Relaxed structures from a DFT study of these cases:
- Br in place of one Ir atom 0.6 Å below the Si-terminated IrSi(011) surface; axes b < a < c
- Br in place of one Ir atom 3.5 Å below the Si-terminated IrSi(011) surface; axes b < a < c

They can include metastable forms, forms that only their symmetry keeps from distorting, and reference structures, such as a clean host or a free molecule. Many lattices were held, and may come from another functional. Learned potentials proposed many of the starting structures, and made any amorphous part.

A slab (1 Br, 31 Ir and 32 Si atoms), relaxed in rev-vdW-DF2 with the first 20 atoms held:
64
Lattice="9.0045 0 0 -2.1388 8.7468 0 0 0 24.1" pbc="T T F"
Si 1.628 0.965 5.5
Si 7.384 2.563 5.5
Si 5.061 5.339 5.5
Si 1.812 6.936 5.5
Ir 3.87 0.513 6.288
Ir 8.356 0.492 6.288
Ir 2.784 4.865 6.288
Ir 7.303 4.887 6.288
Ir 0.675 2.987 6.55
Ir 5.194 3.008 6.55
Ir -0.377 7.381 6.55
Ir 4.108 7.36 6.55
Si 6.166 0.937 7.338
Si 2.918 2.535 7.338
Si 0.594 5.311 7.338
Si 6.351 6.908 7.338
Si 2.835 0.018 8.418
Si 8.591 1.615 8.418
Si 6.268 4.391 8.418
Si 3.02 5.989 8.418
Ir -0.474 3.929 9.235
Ir 4.003 3.91 9.245
Ir -1.57 8.288 9.247
Ir 2.953 8.303 9.234
Ir 1.882 2.035 9.461
Ir 6.408 2.064 9.46
Ir 0.852 6.434 9.463
Ir 5.319 6.406 9.472
Si 4.14 1.583 10.224
Si -1.41 5.966 10.214
Si 1.801 4.35 10.257
Si 5.226 8.73 10.252
Si 0.766 0.708 11.342
Si 7.437 3.462 11.332
Si 4.177 5.098 11.331
Si 1.894 7.844 11.353
Ir 5.135 3.031 12.12
Ir -0.395 7.375 12.123
Ir 0.659 3.015 12.165
Ir 4.121 7.387 12.186
Ir 3.066 1.129 12.306
Ir 7.559 1.142 12.339
Ir 6.48 5.506 12.253
Ir 2 5.503 12.372
Si 2.968 3.449 13.149
Si 6.417 7.819 13.115
Si 5.287 0.683 13.18
Si -0.313 5.052 13.151
Si -0.363 2.454 14.338
Si 5.508 4.099 14.271
Si 3.079 6.647 14.335
Si -0.107 8.533 14.269
Ir 5.398 6.401 14.843
Ir 2.063 2.182 14.887
Ir 6.362 1.946 15.04
Ir 0.813 6.314 14.967
Ir 4.262 0.086 15.22
Ir 8.812 0.188 15.19
Ir 7.693 4.51 15.238
Si 1.042 4.109 15.723
Si -1.359 6.876 15.83
Si 4.376 8.374 15.782
Si 4.149 2.387 15.949
Br 4.241 3.245 18.029

A slab (1 Br, 31 Ir and 32 Si atoms), relaxed in rev-vdW-DF2 with the first 20 atoms held:
64
Lattice="9.0045 0 0 -2.1388 8.7468 0 0 0 24.1" pbc="T T F"
Si 1.628 0.965 5.5
Si 7.384 2.563 5.5
Si 5.061 5.339 5.5
Si 1.812 6.936 5.5
Ir 3.87 0.513 6.288
Ir 8.356 0.492 6.288
Ir 2.784 4.865 6.288
Ir 7.303 4.887 6.288
Ir 0.675 2.987 6.55
Ir 5.194 3.008 6.55
Ir -0.377 7.381 6.55
Ir 4.108 7.36 6.55
Si 6.166 0.937 7.338
Si 2.918 2.535 7.338
Si 0.594 5.311 7.338
Si 6.351 6.908 7.338
Si 2.835 0.018 8.418
Si 8.591 1.615 8.418
Si 6.268 4.391 8.418
Si 3.02 5.989 8.418
Ir -0.484 3.938 9.206
Ir 4.006 3.909 9.232
Ir -1.566 8.295 9.249
Ir 2.942 8.309 9.19
Ir 6.418 2.053 9.447
Ir 1.883 2.036 9.463
Ir 0.855 6.429 9.476
Ir 5.318 6.423 9.463
Si 4.145 1.563 10.222
Si -1.415 5.961 10.237
Si 1.8 4.339 10.283
Si 5.224 8.732 10.296
Si 7.527 3.415 11.331
Si 4.237 5.067 11.321
Si 0.824 0.634 11.372
Si 1.981 7.793 11.352
Ir 5.202 2.991 12.064
Ir 0.72 2.936 12.232
Ir -0.313 7.314 12.2
Ir 4.178 7.322 12.248
Ir 3.151 1.069 12.334
Ir 6.55 5.478 12.325
Ir 7.626 1.068 12.422
Ir 2.079 5.428 12.412
Si 3.052 3.382 13.149
Si 5.354 0.647 13.232
Si -0.228 4.995 13.195
Si 6.482 7.76 13.229
Si 5.789 4.004 14.154
Si 3.177 6.675 14.346
Si 0.012 8.488 14.331
Si -0.228 2.358 14.408
Ir 2.213 2.123 14.95
Ir 0.936 6.276 15.003
Ir 5.444 6.207 15.068
Ir 6.488 1.924 15.152
Ir 4.393 0.071 15.316
Ir 8.907 0.099 15.307
Ir 7.874 4.426 15.312
Si 1.215 4.075 15.736
Si 4.492 8.335 15.828
Si 4.303 2.481 15.877
Si -1.222 6.796 15.874
Br 4.467 4.799 17.103

A slab (1 Br, 31 Ir and 32 Si atoms), relaxed in rev-vdW-DF2 with the first 20 atoms held:
64
Lattice="9.0045 0 0 -2.1388 8.7468 0 0 0 24.1" pbc="T T F"
Si 1.628 0.965 5.5
Si 7.384 2.563 5.5
Si 5.061 5.339 5.5
Si 1.812 6.936 5.5
Ir 3.87 0.513 6.288
Ir 8.356 0.492 6.288
Ir 2.784 4.865 6.288
Ir 7.303 4.887 6.288
Ir 0.675 2.987 6.55
Ir 5.194 3.008 6.55
Ir -0.377 7.381 6.55
Ir 4.108 7.36 6.55
Si 6.166 0.937 7.338
Si 2.918 2.535 7.338
Si 0.594 5.311 7.338
Si 6.351 6.908 7.338
Si 2.835 0.018 8.418
Si 8.591 1.615 8.418
Si 6.268 4.391 8.418
Si 3.02 5.989 8.418
Ir -0.476 3.934 9.231
Ir -1.569 8.279 9.244
Ir 2.961 8.298 9.249
Ir 3.996 3.914 9.256
Ir 6.413 2.067 9.433
Ir 1.881 2.029 9.455
Ir 0.856 6.429 9.481
Ir 5.316 6.406 9.475
Si 4.148 1.585 10.198
Si 1.795 4.346 10.245
Si -1.417 5.97 10.208
Si 5.229 8.736 10.248
Si 0.74 0.718 11.341
Si 7.433 3.492 11.334
Si 4.168 5.119 11.351
Si 1.875 7.855 11.358
Ir 5.138 3.029 12.046
Ir 0.666 3.043 12.112
Ir -0.403 7.4 12.132
Ir 3.037 1.15 12.249
Ir 4.11 7.418 12.175
Ir 7.547 1.184 12.317
Ir 6.464 5.529 12.262
Ir 1.963 5.568 12.379
Si 2.948 3.426 13.083
Si -0.301 5.124 13.135
Si 6.403 7.846 13.114
Si 5.266 0.728 13.165
Si 5.511 4.097 14.211
Si -0.321 2.434 14.301
Si 2.906 6.836 14.347
Si -0.013 8.401 14.304
Ir 1.992 2.036 14.931
Ir 5.351 6.437 14.855
Ir 6.443 1.975 15.014
Ir 3.205 4.584 15.099
Ir 8.901 0.117 15.181
Ir 4.256 0.153 15.23
Ir 7.751 4.612 15.19
Si 0.963 4.12 15.687
Si 4.405 8.428 15.745
Si 4.219 2.533 15.798
Si -1.566 6.765 16.069
Br -1.14 6.988 18.272

A slab (1 Br, 31 Ir and 32 Si atoms), relaxed in rev-vdW-DF2 with the first 20 atoms held:
64
Lattice="9.0045 0 0 -2.1388 8.7468 0 0 0 24.1" pbc="T T F"
Si 1.628 0.965 5.5
Si 7.384 2.563 5.5
Si 5.061 5.339 5.5
Si 1.812 6.936 5.5
Ir 3.87 0.513 6.288
Ir 8.356 0.492 6.288
Ir 2.784 4.865 6.288
Ir 7.303 4.887 6.288
Ir 0.675 2.987 6.55
Ir 5.194 3.008 6.55
Ir -0.377 7.381 6.55
Ir 4.108 7.36 6.55
Si 6.166 0.937 7.338
Si 2.918 2.535 7.338
Si 0.594 5.311 7.338
Si 6.351 6.908 7.338
Si 2.835 0.018 8.418
Si 8.591 1.615 8.418
Si 6.268 4.391 8.418
Si 3.02 5.989 8.418
Ir -0.477 3.934 9.228
Ir -1.568 8.282 9.247
Ir 2.958 8.305 9.217
Ir 3.999 3.921 9.259
Ir 6.416 2.067 9.429
Ir 1.887 2.033 9.459
Ir 0.856 6.429 9.466
Ir 5.315 6.416 9.476
Si 4.162 1.583 10.191
Si -1.421 5.958 10.216
Si 1.796 4.353 10.269
Si 5.223 8.741 10.279
Si 0.761 0.695 11.346
Si 7.474 3.444 11.344
Si 1.937 7.825 11.349
Si 4.213 5.092 11.364
Ir 0.701 3.009 12.145
Ir 5.18 2.992 12.065
Ir -0.357 7.364 12.107
Ir 4.143 7.373 12.242
Ir 3.073 1.137 12.251
Ir 6.51 5.488 12.296
Ir 7.587 1.126 12.39
Ir 2.013 5.524 12.421
Si 3.008 3.411 13.115
Si -0.26 5.074 13.148
Si 6.447 7.787 13.143
Si 5.269 0.675 13.246
Si 0.108 8.476 14.183
Si -0.282 2.391 14.335
Si 5.577 4.033 14.254
Si 3.036 6.787 14.384
Ir 2.06 2.018 14.939
Ir 5.465 6.375 14.957
Ir 6.477 1.882 15.069
Ir -0.001 0.066 15.203
Ir 3.287 4.535 15.159
Ir 7.826 4.552 15.237
Ir 4.307 0.038 15.443
Si 1.039 4.07 15.738
Si 4.516 8.355 15.819
Si 4.273 2.457 15.865
Si -1.24 6.769 15.901
Br 0.754 7.46 17.345

A slab (1 Br, 31 Ir and 32 Si atoms), relaxed in rev-vdW-DF2 with the first 20 atoms held:
64
Lattice="9.0045 0 0 -2.1388 8.7468 0 0 0 24.1" pbc="T T F"
Si 1.628 0.965 5.5
Si 7.384 2.563 5.5
Si 5.061 5.339 5.5
Si 1.812 6.936 5.5
Ir 3.87 0.513 6.288
Ir 8.356 0.492 6.288
Ir 2.784 4.865 6.288
Ir 7.303 4.887 6.288
Ir 0.675 2.987 6.55
Ir 5.194 3.008 6.55
Ir -0.377 7.381 6.55
Ir 4.108 7.36 6.55
Si 6.166 0.937 7.338
Si 2.918 2.535 7.338
Si 0.594 5.311 7.338
Si 6.351 6.908 7.338
Si 2.835 0.018 8.418
Si 8.591 1.615 8.418
Si 6.268 4.391 8.418
Si 3.02 5.989 8.418
Ir -0.485 3.926 9.235
Ir -1.581 8.285 9.175
Ir 2.929 8.318 9.188
Ir 3.999 3.955 9.259
Ir 0.809 6.428 9.444
Ir 1.894 2.045 9.467
Ir 6.446 2.035 9.462
Ir 5.315 6.418 9.473
Si 4.186 1.657 10.215
Si -1.44 5.937 10.325
Si 5.216 8.691 10.328
Si 1.8 4.341 10.378
Si 2.272 7.248 11.198
Si 0.804 0.521 11.285
Si 7.66 3.327 11.387
Si 4.43 4.915 11.428
Ir 5.37 2.811 12.22
Br 3.335 0.528 12.319
Ir 0.899 2.823 12.284
Ir -0.192 7.245 12.284
Ir 4.351 7.199 12.388
Ir 7.787 0.989 12.457
Ir 6.768 5.319 12.488
Ir 2.224 5.293 12.593
Si 3.231 3.223 13.329
Si 6.661 7.674 13.314
Si -0.056 4.869 13.369
Si 5.665 0.586 13.466
Si 5.801 3.835 14.424
Si -0.027 2.203 14.47
Si 3.355 6.597 14.522
Si 0.162 8.171 14.651
Ir 5.692 6.186 15.108
Ir 2.28 1.805 15.174
Ir 6.748 1.713 15.322
Ir 1.119 6.072 15.266
Ir 3.56 4.314 15.392
Ir -2.035 8.683 15.425
Ir -1.005 4.235 15.45
Ir 2.419 8.644 15.466
Si 4.534 2.25 15.996
Si 1.274 3.794 15.988
Si -1.113 6.554 16.047
Si 4.696 8.159 16.031

A slab (1 Br, 31 Ir and 32 Si atoms), relaxed in rev-vdW-DF2 with the first 20 atoms held:
64
Lattice="9.0045 0 0 -2.1388 8.7468 0 0 0 24.1" pbc="T T F"
Si 1.628 0.965 5.5
Si 7.384 2.563 5.5
Si 5.061 5.339 5.5
Si 1.812 6.936 5.5
Ir 3.87 0.513 6.288
Ir 8.356 0.492 6.288
Ir 2.784 4.865 6.288
Ir 7.303 4.887 6.288
Ir 0.675 2.987 6.55
Ir 5.194 3.008 6.55
Ir -0.377 7.381 6.55
Ir 4.108 7.36 6.55
Si 6.166 0.937 7.338
Si 2.918 2.535 7.338
Si 0.594 5.311 7.338
Si 6.351 6.908 7.338
Si 2.835 0.018 8.418
Si 8.591 1.615 8.418
Si 6.268 4.391 8.418
Si 3.02 5.989 8.418
Ir -1.569 8.281 9.182
Ir 2.94 8.303 9.221
Ir -0.499 3.929 9.253
Ir 4.008 3.941 9.251
Ir 1.852 2.06 9.433
Ir 0.823 6.421 9.446
Ir 6.447 2.047 9.496
Ir 5.313 6.423 9.469
Si 4.154 1.628 9.969
Si 1.818 4.359 10.338
Si -1.438 5.961 10.327
Si 5.274 8.719 10.32
Si 0.923 0.528 11.326
Si 2.139 7.459 11.297
Si 7.673 3.38 11.424
Si 4.447 4.922 11.411
Ir 0.881 2.877 12.246
Ir -0.093 7.307 12.235
Br 3.681 1.218 12.288
Ir 4.306 7.239 12.316
Ir 7.821 1.006 12.435
Ir 5.456 3 12.467
Ir 2.205 5.332 12.507
Ir 6.791 5.42 12.518
Si 6.708 7.722 13.299
Si -0.025 4.967 13.366
Si 5.801 0.472 13.528
Si 3.276 3.538 13.573
Si 0.063 2.311 14.46
Si 3.475 6.625 14.525
Si 0.276 8.289 14.455
Si 5.871 3.977 14.603
Ir 2.377 1.913 15.21
Ir 5.796 6.29 15.238
Ir 6.815 1.795 15.263
Ir 1.23 6.168 15.251
Ir 0.213 0.04 15.379
Ir -0.897 4.349 15.472
Ir 2.479 8.709 15.454
Ir 3.669 4.432 15.665
Si 1.355 3.898 16.047
Si -0.959 6.71 16.011
Si 4.622 2.292 16.069
Si 4.789 8.27 16.059

A slab (1 Br, 31 Ir and 32 Si atoms), relaxed in rev-vdW-DF2 with the first 20 atoms held:
64
Lattice="9.0045 0 0 -2.1388 8.7468 0 0 0 24.1" pbc="T T F"
Si 1.628 0.965 5.5
Si 7.384 2.563 5.5
Si 5.061 5.339 5.5
Si 1.812 6.936 5.5
Ir 3.87 0.513 6.288
Ir 8.356 0.492 6.288
Ir 2.784 4.865 6.288
Ir 7.303 4.887 6.288
Ir 0.675 2.987 6.55
Ir 5.194 3.008 6.55
Ir -0.377 7.381 6.55
Ir 4.108 7.36 6.55
Si 6.166 0.937 7.338
Si 2.918 2.535 7.338
Si 0.594 5.311 7.338
Si 6.351 6.908 7.338
Si 2.835 0.018 8.418
Si 8.591 1.615 8.418
Si 6.268 4.391 8.418
Si 3.02 5.989 8.418
Ir -0.466 3.914 9.246
Ir -1.56 8.28 9.239
Ir 4.002 3.957 9.299
Ir 2.914 8.345 9.294
Ir 6.407 2.061 9.43
Ir 0.823 6.429 9.369
Ir 1.921 2.051 9.493
Ir 5.309 6.442 9.48
Si 7.539 5.891 10.212
Si 7.385 0.021 10.349
Si 4.147 1.632 10.315
Si 1.815 4.411 10.354
Si 0.87 0.699 11.274
Si 2.023 7.423 11.265
Si 7.518 3.364 11.352
Si 4.295 5.047 11.421
Ir -0.351 7.182 11.887
Ir 5.216 2.813 12.118
Ir 0.82 3.013 12.154
Ir 4.197 7.385 12.335
Ir 6.565 5.361 12.378
Ir 7.841 1.051 12.512
Ir 2.145 5.442 12.641
Br 2.835 0.287 13.238
Si 3.085 3.259 13.242
Si 6.62 7.696 13.228
Si 5.562 0.741 13.35
Si -0.146 5.056 13.294
Si 5.747 3.986 14.294
Si 0.05 2.356 14.39
Si 3.235 6.792 14.497
Ir 5.583 6.35 14.988
Ir 6.728 1.892 15.175
Ir 3.496 4.466 15.233
Ir 0.088 0.084 15.368
Ir -1.014 4.354 15.358
Ir 2.207 1.974 15.48
Ir 1.085 6.287 15.487
Ir 4.625 0.061 15.588
Si -1.234 6.641 15.771
Si 4.564 2.485 15.954
Si 1.237 3.998 16.038
Si 4.722 8.343 15.989
Si 0.206 8.457 16.24
